Relaxed surfaces of Hg5Te4S (I-4)

Miller indices refer to the conventional cell with roughly a = 10.1 Å, c = 6.4 Å. A slab's termination, or an adsorbate's site, needn't be the most stable one. Unless it was free, the lattice is the bulk crystal's, which may come from another functional.

A (132) slab (25 Hg, 5 S and 20 Te atoms), relaxed in r2SCAN+rVV10 with the first 10 atoms held:
50
Lattice="7.8299 0 0 -2.5993 18.4591 0 0 0 23.6661" pbc="T T F"
Hg 5.124 7.375 11.652
S 2.607 0.918 11.837
Hg 2.564 3.492 11.778
Te -0.045 8.351 11.829
Hg 2.615 14.763 11.837
Te 5.264 15.713 11.788
Hg 0.171 0.088 11.906
Te 5.179 4.579 11.882
Te 2.663 11.948 11.85
Hg -0.03 11.178 12.014
Te 5.209 4.688 6.994
Te 2.77 11.917 7.004
Te 2.631 0.75 7.119
Te 0.041 8.254 7.097
S 5.245 15.675 7.274
Hg 2.889 3.408 7.794
Hg 0.367 10.889 7.907
Hg 3.103 14.522 7.862
Hg 5.434 7.28 7.995
Hg -2.366 18.068 7.952
Hg -1.37 14.791 9.306
Hg 6.355 3.854 9.384
Hg 3.779 10.933 9.415
Hg 1.351 7.534 9.468
Te 1.27 15.736 9.548
Hg 3.763 0.129 9.604
Te 1.24 4.682 9.604
S 3.833 8.338 9.605
Te 6.462 1.009 9.689
Te -1.411 12.008 9.678
Hg 3.724 0.123 14.049
Te 3.863 8.388 13.987
Te 1.181 15.73 14.038
Te 6.474 0.96 14.112
Te 1.286 4.68 14.057
S -1.386 12.054 14.057
Hg -1.48 14.67 14.187
Hg 1.182 7.527 14.276
Hg 3.99 11.21 14.313
Hg 6.498 3.766 14.391
Hg 5.493 7.017 15.735
Hg 0.181 10.931 15.664
Hg 3.082 3.525 15.789
Hg 2.934 14.597 15.814
Hg -2.209 18.177 15.866
S 5.242 4.63 16.406
Te 2.803 0.896 16.579
Te -0.061 8.33 16.632
Te 2.592 11.951 16.601
Te 5.375 15.537 16.67

A (100) slab (15 Hg, 3 S and 12 Te atoms), relaxed in r2SCAN+rVV10:
30
Lattice="6.3996 0 0 0 10.1063 0 0 0 30.6312" pbc="T T F"
Te 5.035 8.81 8.116
Hg 3.213 0.57 8.494
Te 1.359 2.341 9.1
Hg 3.674 7.169 9.93
S 4.844 4.965 10.183
Hg 0.093 0.081 10.269
Hg 3.177 3.29 11.112
Te 1.468 7.966 11.369
Te 4.695 1.06 12.249
Hg 6.003 5.754 12.252
Te 1.577 4.041 13.294
Hg 3.045 9.146 13.386
Hg 0.141 1.813 14.234
Te 4.826 7.182 14.354
S 1.595 0 15.316
Hg 3.277 5.053 15.316
Te 4.826 2.924 16.277
Hg 0.141 8.293 16.398
Hg 3.045 0.96 17.246
Te 1.577 6.066 17.337
Hg 6.003 4.352 18.379
Te 4.695 9.047 18.383
Te 1.468 2.14 19.262
Hg 3.177 6.817 19.519
S 4.844 5.142 20.448
Hg 0.093 10.026 20.362
Hg 3.674 2.937 20.701
Te 1.359 7.766 21.531
Hg 3.213 9.537 22.138
Te 5.035 1.296 22.515

A (210) slab (25 Hg, 5 S and 20 Te atoms), relaxed in r2SCAN+rVV10:
50
Lattice="6.3996 0 0 0 22.5985 0 0 0 23.5329" pbc="T T F"
Te 4.818 13.497 6.896
Te 4.792 0.149 7.043
Te 4.776 4.456 6.98
Te 4.888 18.048 7.012
S 4.824 9.042 7.259
Hg 3.721 6.872 7.771
Hg 3.629 11.174 7.801
Hg 3.497 15.768 7.776
Hg 3.595 20.363 7.774
Hg 3.346 2.311 8.023
Hg 0.037 4.392 9.236
Hg 6.278 13.565 9.283
Hg 6.345 0.131 9.367
Te 1.474 6.805 9.433
Hg 6.026 8.992 9.498
Te 1.44 11.217 9.489
Te 1.465 20.341 9.543
S 1.448 2.259 9.616
Te 1.46 15.88 9.617
Hg 6.052 18.107 9.551
Te 4.703 4.492 11.591
Hg 3.009 2.219 11.738
Hg 3.269 20.27 11.716
Te 4.788 0.027 11.775
Hg 3.034 6.78 11.766
Hg 3.009 11.34 11.795
Te 4.788 13.532 11.758
Hg 3.269 15.888 11.817
S 4.693 18.079 11.766
Te 4.703 9.067 11.942
S 1.448 11.3 13.917
Te 1.46 20.278 13.916
Te 1.44 2.342 14.043
Hg 6.026 4.567 14.035
Te 1.465 15.817 13.99
Hg 6.052 18.05 13.982
Te 1.474 6.754 14.1
Hg 6.345 13.428 14.165
Hg 6.278 22.592 14.25
Hg 0.037 9.167 14.297
Hg 3.346 11.248 15.51
Hg 3.629 2.385 15.732
Hg 3.721 6.687 15.762
Hg 3.595 15.795 15.759
Hg 3.497 20.39 15.757
S 4.824 4.517 16.273
Te 4.792 13.41 16.49
Te 4.888 18.11 16.521
Te 4.818 0.062 16.637
Te 4.776 9.103 16.553

A (121) slab (15 Hg, 3 S and 12 Te atoms), relaxed in r2SCAN+rVV10 with the first 10 atoms held:
30
Lattice="7.8299 0 0 -3.907 11.3061 0 0 0 24.5513" pbc="T T F"
Te 5.179 3.591 10.822
Hg 2.564 2.505 10.937
S -1.3 11.302 11.51
Hg 4.094 10.502 11.743
Te 3.957 7.702 12.195
Hg 1.308 6.78 12.433
Te 1.355 4.025 13.009
Hg 6.493 3.303 13.323
Te 6.477 0.496 13.707
Hg -0.09 10.81 13.729
Te -1.618 10.822 7.041
Hg 4.794 8.693 7.615
S 3.953 6.479 7.914
Te 1.6 3.093 8.35
Hg 1.621 5.783 8.836
Hg -0.038 10.587 9.229
Hg 7.063 2.14 9.347
Te 2.712 10.73 9.253
Hg 5.374 6.274 10.009
Te -0.012 7.577 10.066
Te -0.136 8.055 14.488
Hg 4.9 7.15 14.711
S 4.972 4.499 15.094
Hg 2.374 3.26 15.509
Hg -3.544 10.858 15.647
Te 2.857 0.658 16.172
Hg 1.723 7.415 16.376
Hg -0.947 4.652 16.468
Te 4.136 8.459 17.073
Te 1.36 4.891 17.67

A (101) slab (15 Hg, 3 S and 12 Te atoms), relaxed in r2SCAN+rVV10 with the first 13 atoms held:
30
Lattice="7.8299 0 0 1.3076 7.72 0 0 0 29.4754" pbc="T T F"
Hg 1.278 6.45 11.532
Te 3.97 7.235 11.462
Te 1.263 3.802 12.537
Hg 6.432 2.92 12.991
Te 6.486 0.179 13.59
Hg 5.18 6.891 14.008
S 5.223 4.412 14.705
Hg 2.786 3.599 14.883
Te 2.649 0.923 15.826
Hg 0 0 16.057
Hg 6.493 4.241 16.939
Te 1.355 5.025 16.869
Te 6.477 1.592 17.944
Te 3.772 6.529 7.049
Te 1.4 2.325 8.029
Hg 1.769 5.041 8.07
Hg 6.906 1.445 9.199
Hg 5.339 5.955 9.155
S 7.818 6.662 9.349
Te 5.239 3.288 10.443
Hg 2.631 2.176 10.546
Hg 3.794 0.75 18.328
Te 5.156 5.709 19.041
Hg 2.388 4.887 19.427
S 2.358 2.22 19.998
Hg 7.628 1.055 20.417
Hg 6.962 5.138 21.028
Hg 4.261 2.438 21.368
Te 1.533 6.328 21.656
Te 6.569 2.787 22.549

A (111) slab (25 Hg, 5 S and 20 Te atoms), relaxed in r2SCAN+rVV10 with the first 18 atoms held:
50
Lattice="11.9622 0 0 -3.4237 11.4617 0 0 0 25.8249" pbc="T T F"
Hg 4.451 9.196 10.743
S 6.837 8.274 11.034
Hg 5.139 1.483 11.068
Te 7.702 0.446 11.544
Hg 2.423 5.183 11.897
Te 5.07 4.178 11.961
Hg 0 8.911 12.226
Te 2.619 7.916 12.496
Hg 0.816 1.316 12.813
Te 3.418 0.181 12.904
Hg 10.432 4.74 13.127
S 0.856 3.818 13.418
Hg 7.696 8.489 13.452
Te -1.703 7.452 13.928
Hg 8.404 0.727 14.281
Te 7.628 11.184 14.345
Hg 5.981 4.456 14.61
Te 8.6 3.461 14.879
Te 8.141 1.305 6.996
Hg 6.861 3.588 7.248
Te 6.149 6.114 7.528
Te 3.879 8.992 7.947
Hg 2.257 11.075 8.181
Hg 3.42 6.253 8.314
S 4.402 1.647 8.493
Hg 2.133 1.28 9.152
Te 1.578 4.521 9.167
Te -0.604 8.903 9.329
Hg 9.023 1.976 9.532
Hg -0.617 6.186 9.48
Te 11.712 0.724 10.127
Hg 8.807 9.332 10.053
Hg 6.653 5.75 10.316
Te 9.302 4.612 10.508
Te 5.806 7.243 15.114
Hg 2.986 8.274 15.303
S 3.186 10.873 15.6
Hg 3.886 0.629 15.736
Hg 1.737 4.048 15.941
Te 4.374 3.208 16.478
Hg -0.779 7.856 16.72
Hg 0.038 0.029 17.049
Te 1.715 6.67 17.052
Hg 10.04 4.3 17.22
Hg 7.463 7.581 17.258
Hg 4.841 10.454 17.255
Te -0.81 10.488 17.544
Te 0.149 2.705 17.878
S 9.457 6.494 18.145
Te 6.865 9.906 18.802

A (121) slab (15 Hg, 3 S and 12 Te atoms), relaxed in r2SCAN+rVV10 with the first 10 atoms held:
30
Lattice="7.8299 0 0 -3.907 11.3061 0 0 0 24.8834" pbc="T T F"
Te 3.957 7.702 10.822
Hg 1.308 6.78 11.06
Te 1.355 4.025 11.636
Hg 6.493 3.303 11.95
Te 6.477 0.496 12.334
Hg -0.09 10.81 12.356
Te -0.036 8.117 13.141
Hg 5.18 7.031 13.256
S 5.223 4.522 13.829
Hg 2.786 3.722 14.062
Te 1.205 3.644 6.946
Hg -0.374 1.623 7.527
Te 2.577 10.474 7.863
Te 0.207 7.218 8.455
Hg -0.064 9.847 9.058
Hg 2.616 3.121 9.184
Te 5.36 3.367 9.367
Hg 5.725 6.076 9.377
S 2.545 0.252 10.234
Hg 4.108 10.559 10.188
Te 2.566 0.887 14.521
Hg 7.656 0.052 14.803
Te 3.703 8.493 15.249
Hg -1.043 3.666 15.59
Hg 0.956 7.35 15.689
Te 1.409 4.751 16.34
Hg 4.366 0.042 16.4
Hg -1.968 8.745 16.687
Te 6.654 1.337 17.109
S 0.19 9.054 17.55

A (201) slab (30 Hg, 6 S and 24 Te atoms), relaxed in r2SCAN+rVV10 with the first 24 atoms held:
60
Lattice="10.1063 0 0 0 16.3083 0 0 0 25.8124" pbc="T T F"
S 0 6.898 10.751
Te 9.102 11.244 11.096
Hg 6.974 13.072 11.103
Hg 6.004 1.326 11.159
Te 8.017 15.677 11.537
Hg 5.053 5.643 11.742
Te 7.142 3.767 11.944
Hg 4.103 10.231 12.11
Te 6.057 8.191 12.392
Hg 3.132 14.25 12.595
S 5.053 12.541 12.734
Te 4.049 0.579 13.079
Hg 1.921 2.407 13.086
Hg 0.951 6.969 13.142
Te 2.964 5.012 13.52
Hg 0 11.286 13.725
Te 2.089 9.41 13.926
Hg 9.156 15.874 14.093
Te 1.004 13.834 14.375
Hg 8.186 3.585 14.578
S 0 1.876 14.717
Te 9.102 6.222 15.062
Hg 6.974 8.049 15.069
Hg 6.004 12.612 15.125
Te 8.747 16.091 6.801
Hg 8.316 2.357 7.035
Te 8.434 4.998 7.243
Te 7.428 8.839 7.77
Hg 6.083 6.516 8.093
Te 6.526 13.261 8.229
Hg 5.526 10.734 8.472
S 5.189 1.239 8.679
Hg 4.595 15.037 8.811
Te 3.913 5.271 9.058
Hg 9.613 0.066 9.351
Hg 3.082 2.085 9.38
Te 3.022 9.99 9.419
Hg 2.201 7.302 9.671
Hg 1.304 12.138 9.913
Te 2.069 14.729 9.905
Hg 8.886 4.703 9.959
Te 0.704 2.491 10.447
Hg 8.107 8.596 10.519
Te 8.055 10.642 15.501
Te 6.934 15.249 15.736
Hg 4.675 1.11 15.892
Hg 4.253 5.209 16.16
Te 6.259 3.25 16.532
Hg 3.407 9.358 16.588
S 5.131 7.519 16.657
Hg 1.447 2.178 16.765
Hg 2.337 13.751 16.941
Hg 0.721 6.536 17.193
Te 4.348 11.902 17.243
Hg 8.693 14.167 17.359
Hg 9.928 10.792 17.573
Te 2.931 0.044 17.751
Te 2.245 4.426 18.063
Te 1.371 8.812 18.545
S 0.256 13.076 18.574

A (411) slab (25 Hg, 5 S and 20 Te atoms), relaxed in r2SCAN+rVV10 with the first 18 atoms held:
50
Lattice="11.9622 0 0 0.8664 11.936 0 0 0 25.2966" pbc="T T F"
Hg 11.113 10.998 10.78
S 11.973 8.572 10.864
Hg 2.608 0.795 11.041
Te 4.228 10.012 11.3
Hg 6.982 2.229 11.708
Te 8.55 11.417 11.841
Te 11.968 0.825 12.179
Hg 10.935 3.433 12.216
Hg 3.424 4.898 12.581
Te 4.334 2.238 12.715
Hg 7.69 6.099 13.069
S 8.549 3.674 13.153
Hg 12.012 7.832 13.33
Te 0.804 5.114 13.589
Hg 4.425 9.267 13.997
Te 5.127 6.518 14.13
Te 9.411 7.862 14.468
Hg 8.378 10.47 14.505
Te 2.966 9.373 7.099
Te 7.067 11.138 7.318
Hg 0.922 10.973 7.523
Hg 3.719 0.003 7.678
Te 10.459 11.816 8.069
S 1.932 1.442 8.566
Hg 9.392 2.577 8.802
Te 6.61 2.791 8.902
Hg 2.712 3.652 9.066
Te 11.392 4.308 9.438
Hg 6.623 5.348 9.647
Hg 2.266 8.603 9.672
Te 3.654 5.963 9.913
Hg 6.665 10.528 9.938
Hg 10.292 6.69 10.107
Te 7.763 7.595 10.55
Te 1.698 9.549 14.862
Hg 11.584 0.56 14.971
S 5.904 10.912 15.291
Hg 3.994 1.807 15.512
Hg 8.501 2.793 15.682
Te 9.16 0.082 16.148
Hg 0.807 4.165 16.33
Hg 2.083 7.526 16.484
Te 1.571 1.478 16.696
Hg 4.969 5.368 16.825
Hg 8.893 6.459 16.85
Hg 6.224 9.236 16.92
Te 6.023 2.85 17.028
Te 10.221 4.193 17.476
S 2.546 5.611 17.725
Te 6.693 7.171 18.427

A (201) slab (30 Hg, 6 S and 24 Te atoms), relaxed in r2SCAN+rVV10 with the first 22 atoms held:
60
Lattice="10.1063 0 0 0 16.3083 0 0 0 25.9908" pbc="T T F"
Te 2.089 3.147 10.929
Hg 9.156 9.611 11.096
Te 1.004 7.571 11.377
Hg 8.186 13.63 11.581
S 0 11.921 11.719
Hg 6.974 1.787 12.072
Hg 6.004 6.349 12.128
Te 9.102 16.267 12.064
Te 8.017 4.392 12.505
Hg 5.053 10.665 12.71
Te 7.142 8.79 12.912
Hg 4.103 15.254 13.079
Te 6.057 13.213 13.36
Hg 3.132 2.965 13.564
S 5.053 1.256 13.702
Te 4.049 5.602 14.047
Hg 1.921 7.429 14.054
Hg 0.951 11.991 14.111
Te 2.964 10.034 14.488
Hg 0 0 14.693
Te 2.089 14.433 14.895
Hg 9.156 4.588 15.062
Te 0.801 12.511 7.05
Hg 0.268 15.061 7.335
S 0.161 1.106 7.613
Te 9.301 4.965 7.907
Hg 8.173 2.525 8.343
Te 8.47 9.405 8.338
Hg 7.465 6.879 8.678
Te 7.415 13.763 8.743
Hg 6.461 11.124 8.971
Te 5.883 1.547 9.352
Hg 5.051 14.675 9.514
S 5.145 6.283 9.611
Hg 4.5 3.869 9.75
Hg 1.364 12.509 9.686
Te 3.961 10.756 10.028
Hg 0.765 0.835 10.055
Hg 3.431 8.067 10.187
Hg 10.055 5.007 10.646
Te 2.658 14.991 10.621
Te 1.014 2.56 15.28
S 10.074 6.966 15.622
Hg 7.988 8.579 15.641
Te 8.791 11.402 15.683
Hg 6.189 1.432 16.144
Hg 6.803 13.571 16.308
Hg 5.22 5.709 16.725
Te 8.221 15.841 16.679
Te 7.276 3.854 16.997
Hg 4.3 10.141 17.011
Hg 3.737 14.562 17.165
Hg 2.727 2.664 17.459
Hg 0.403 10.581 17.505
Hg 1.558 7.005 17.585
Te 6.196 8.205 17.633
S 5.032 12.506 17.678
Te 4.356 0.645 18.267
Te 3.161 5.089 18.644
Te 2.195 9.384 18.979

A (111) slab (25 Hg, 5 S and 20 Te atoms), relaxed in r2SCAN+rVV10 with the first 19 atoms held:
50
Lattice="11.9622 0 0 -3.4237 11.4617 0 0 0 25.8617" pbc="T T F"
Te 1.647 6.728 11.046
Hg -1.001 7.733 10.982
Hg 0 0 11.311
Te -0.804 10.467 11.581
Hg 9.355 3.866 11.897
Te -0.006 2.732 11.989
Hg 7.008 7.291 12.211
S 9.394 6.368 12.503
Hg 4.273 11.039 12.537
Te 6.836 10.003 13.012
Te 7.628 2.272 13.43
Hg 4.98 3.278 13.366
Hg 2.557 7.006 13.695
Te 5.177 6.011 13.964
Hg -0.05 10.872 14.281
Te 2.552 9.738 14.373
Hg 1.027 2.835 14.595
S 3.413 1.913 14.887
Hg -1.708 6.584 14.92
Te 3.214 0.029 6.742
Hg 1.813 2.193 7.202
S 0.913 4.323 7.706
Te -1.245 7.639 8.087
Hg 10.393 4.953 8.315
Te 7.866 11.422 8.428
Hg 8.267 8.691 8.535
Te 8.578 3.155 9.143
Hg 5.355 11.401 9.218
Hg 3.812 0.17 9.365
Te 6.048 7.197 9.446
Hg 6.176 4.413 9.608
Hg 1.685 4.023 10.127
Hg 3.58 8.372 10.075
S 3.196 10.849 10.085
Te 4.183 2.833 10.613
Te 0.891 5.566 15.373
Te -2.077 9.389 15.528
Hg 8.624 2.703 16.161
Hg 7.048 10.662 16.276
Te 11.279 1.73 16.549
Hg 6.244 6.406 16.648
Hg 4.791 2.557 16.923
Te 8.784 5.39 16.948
Hg 3.571 10.063 17.036
S 5.811 8.859 17.268
Hg -0.224 9.038 17.378
Hg 2.387 6.307 17.627
Te 6.967 1.224 17.921
Te 4.54 4.869 18.393
Te 1.828 8.657 18.966
